Relaxed structures: Cs2CaCl2I2

In Cs2CaCl2I2, one Cl atom in 10 was replaced by S or Te. All runs used one cell of 35 atoms, in which the atoms and the lattice relaxed.

Cs2CaCl2I2 (I4/mmm), relaxed in r2SCAN+D3(BJ)-ATM:
{"group": "I4/mmm", "cell": {"a": 5.453, "c": 18.975}, "sites": [["Ca", "2a", 0, 0, 0], ["Cl", "4c", 0, 0.5, 0], ["Cs", "4e", 0, 0, 0.3679], ["I", "4e", 0, 0, 0.1647]]}

S substituting for Cl in Cs2CaCl2I2 (I4/mmm), 1 in 10, spin-polarized, relaxed in HSE06:
{"group": "C2/m", "cell": {"a": 17.463, "b": 19.327, "c": 12.351, "beta": 134.96}, "sites": [["Ca", "2c", 0, 0, 0.5], ["Ca", "4i", 0.1013, 0.5, 0.8993], ["Ca", "4i", 0.2, 0, 0.2996], ["Cl", "2a", 0, 0, 0], ["Cl", "4i", 0.098, 0.5, 0.4048], ["Cl", "4i", 0.1022, 0, 0.4028], ["Cl", "4i", 0.1957, 0, 0.8004], ["Cl", "4i", 0.2025, 0.5, 0.8024], ["Cs", "4h", 0, 0.3669, 0.5], ["Cs", "8j", 0.1002, 0.1334, 0.9002], ["Cs", "8j", 0.204, 0.3681, 0.3066], ["I", "4h", 0, 0.1628, 0.5], ["I", "8j", 0.097, 0.3385, 0.9036], ["I", "8j", 0.1995, 0.1627, 0.2985], ["S", "2b", 0, 0.5, 0]]}

S substituting for Cl in Cs2CaCl2I2 (I4/mmm), 1 in 10, spin-polarized, relaxed in PBEsol:
{"group": "C2/m", "cell": {"a": 17.127, "b": 18.739, "c": 12.115, "beta": 134.87}, "sites": [["Ca", "2b", 0, 0.5, 0], ["Ca", "4i", 0.1003, 0, 0.4003], ["Ca", "4i", 0.2002, 0.5, 0.7993], ["Cl", "2d", 0, 0.5, 0.5], ["Cl", "4i", 0.0981, 0, 0.9052], ["Cl", "4i", 0.101, 0.5, 0.9008], ["Cl", "4i", 0.1956, 0.5, 0.3003], ["Cl", "4i", 0.202, 0, 0.3028], ["Cs", "4g", 0, 0.1317, 0], ["Cs", "8j", 0.0999, 0.3682, 0.3998], ["Cs", "8j", 0.2037, 0.1294, 0.8065], ["I", "4g", 0, 0.3348, 0], ["I", "8j", 0.0963, 0.1637, 0.4048], ["I", "8j", 0.1994, 0.3348, 0.7979], ["S", "2c", 0, 0, 0.5]]}

S substituting for Cl in Cs2CaCl2I2 (I4/mmm), 1 in 10, spin-polarized, relaxed in r2SCAN:
{"group": "C2/m", "cell": {"a": 17.386, "b": 19.105, "c": 12.296, "beta": 134.93}, "sites": [["Ca", "2c", 0, 0, 0.5], ["Ca", "4i", 0.1009, 0.5, 0.8996], ["Ca", "4i", 0.2, 0, 0.2995], ["Cl", "2a", 0, 0, 0], ["Cl", "4i", 0.0985, 0.5, 0.4047], ["Cl", "4i", 0.1011, 0, 0.4012], ["Cl", "4i", 0.196, 0, 0.8002], ["Cl", "4i", 0.202, 0.5, 0.802], ["Cs", "4h", 0, 0.3683, 0.5], ["Cs", "8j", 0.1002, 0.132, 0.9002], ["Cs", "8j", 0.204, 0.3697, 0.3067], ["I", "4h", 0, 0.1643, 0.5], ["I", "8j", 0.097, 0.337, 0.9036], ["I", "8j", 0.1994, 0.1642, 0.2982], ["S", "2b", 0, 0.5, 0]]}

S substituting for Cl in Cs2CaCl2I2 (I4/mmm), 1 in 10, spin-polarized, relaxed in r2SCAN+D3(BJ)-ATM:
{"group": "C2/m", "cell": {"a": 17.286, "b": 18.924, "c": 12.225, "beta": 134.94}, "sites": [["Ca", "2b", 0, 0.5, 0], ["Ca", "4i", 0.1009, 0, 0.3995], ["Ca", "4i", 0.1999, 0.5, 0.7995], ["Cl", "2d", 0, 0.5, 0.5], ["Cl", "4i", 0.0986, 0, 0.9046], ["Cl", "4i", 0.1006, 0.5, 0.9004], ["Cl", "4i", 0.1962, 0.5, 0.3002], ["Cl", "4i", 0.2019, 0, 0.3019], ["Cs", "4g", 0, 0.1318, 0], ["Cs", "8j", 0.1002, 0.3681, 0.4001], ["Cs", "8j", 0.2037, 0.1303, 0.8062], ["I", "4g", 0, 0.3347, 0], ["I", "8j", 0.0971, 0.164, 0.4036], ["I", "8j", 0.1993, 0.3347, 0.7982], ["S", "2c", 0, 0, 0.5]]}

Te substituting for Cl in Cs2CaCl2I2 (I4/mmm), 1 in 10, spin-polarized, relaxed in HSE06:
{"group": "C2/m", "cell": {"a": 17.469, "b": 19.423, "c": 12.377, "beta": 134.08}, "sites": [["Ca", "2b", 0, 0.5, 0], ["Ca", "4i", 0.1037, 0, 0.4043], ["Ca", "4i", 0.217, 0.5, 0.8264], ["Cl", "2c", 0, 0, 0.5], ["Cl", "4i", 0.0939, 0, 0.8848], ["Cl", "4i", 0.1157, 0.5, 0.9268], ["Cl", "4i", 0.1835, 0, 0.2763], ["Cl", "4i", 0.1954, 0.5, 0.3038], ["Cs", "4g", 0, 0.1338, 0], ["Cs", "8j", 0.1032, 0.3636, 0.3966], ["Cs", "8j", 0.1991, 0.1337, 0.7978], ["I", "4g", 0, 0.3378, 0], ["I", "8j", 0.1002, 0.1619, 0.4015], ["I", "8j", 0.1981, 0.339, 0.7978], ["Te", "2d", 0, 0.5, 0.5]]}

Te substituting for Cl in Cs2CaCl2I2 (I4/mmm), 1 in 10, spin-polarized, relaxed in PBEsol:
{"group": "C2/m", "cell": {"a": 17.164, "b": 18.859, "c": 12.158, "beta": 134.17}, "sites": [["Ca", "2c", 0, 0, 0.5], ["Ca", "4i", 0.1038, 0.5, 0.9049], ["Ca", "4i", 0.216, 0, 0.3246], ["Cl", "2b", 0, 0.5, 0], ["Cl", "4i", 0.0938, 0.5, 0.3851], ["Cl", "4i", 0.1143, 0, 0.4243], ["Cl", "4i", 0.1846, 0.5, 0.7783], ["Cl", "4i", 0.1963, 0, 0.802], ["Cs", "4h", 0, 0.3674, 0.5], ["Cs", "8j", 0.1038, 0.1345, 0.8968], ["Cs", "8j", 0.1992, 0.3676, 0.2977], ["I", "4h", 0, 0.1645, 0.5], ["I", "8j", 0.0994, 0.3359, 0.9008], ["I", "8j", 0.1956, 0.163, 0.2939], ["Te", "2a", 0, 0, 0]]}

Te substituting for Cl in Cs2CaCl2I2 (I4/mmm), 1 in 10, spin-polarized, relaxed in r2SCAN:
{"group": "C2/m", "cell": {"a": 17.404, "b": 19.215, "c": 12.332, "beta": 134.12}, "sites": [["Ca", "2c", 0, 0, 0.5], ["Ca", "4i", 0.1036, 0.5, 0.9045], ["Ca", "4i", 0.2163, 0, 0.3252], ["Cl", "2b", 0, 0.5, 0], ["Cl", "4i", 0.0936, 0.5, 0.3856], ["Cl", "4i", 0.1137, 0, 0.4235], ["Cl", "4i", 0.1855, 0.5, 0.7796], ["Cl", "4i", 0.1965, 0, 0.8023], ["Cs", "4h", 0, 0.3675, 0.5], ["Cs", "8j", 0.1035, 0.1351, 0.8966], ["Cs", "8j", 0.1992, 0.3677, 0.2976], ["I", "4h", 0, 0.1636, 0.5], ["I", "8j", 0.0995, 0.3368, 0.9008], ["I", "8j", 0.1982, 0.1626, 0.2979], ["Te", "2a", 0, 0, 0]]}

Te substituting for Cl in Cs2CaCl2I2 (I4/mmm), 1 in 10, spin-polarized, relaxed in r2SCAN+D3(BJ)-ATM:
{"group": "C2/m", "cell": {"a": 17.303, "b": 19.034, "c": 12.26, "beta": 134.13}, "sites": [["Ca", "2b", 0, 0.5, 0], ["Ca", "4i", 0.1038, 0, 0.405], ["Ca", "4i", 0.2163, 0.5, 0.8252], ["Cl", "2c", 0, 0, 0.5], ["Cl", "4i", 0.0934, 0, 0.8855], ["Cl", "4i", 0.1131, 0.5, 0.9225], ["Cl", "4i", 0.1861, 0, 0.2806], ["Cl", "4i", 0.1966, 0.5, 0.3017], ["Cs", "4g", 0, 0.1325, 0], ["Cs", "8j", 0.1036, 0.3652, 0.3966], ["Cs", "8j", 0.1992, 0.1324, 0.7977], ["I", "4g", 0, 0.3354, 0], ["I", "8j", 0.0994, 0.1642, 0.4007], ["I", "8j", 0.1981, 0.3364, 0.7977], ["Te", "2d", 0, 0.5, 0.5]]}
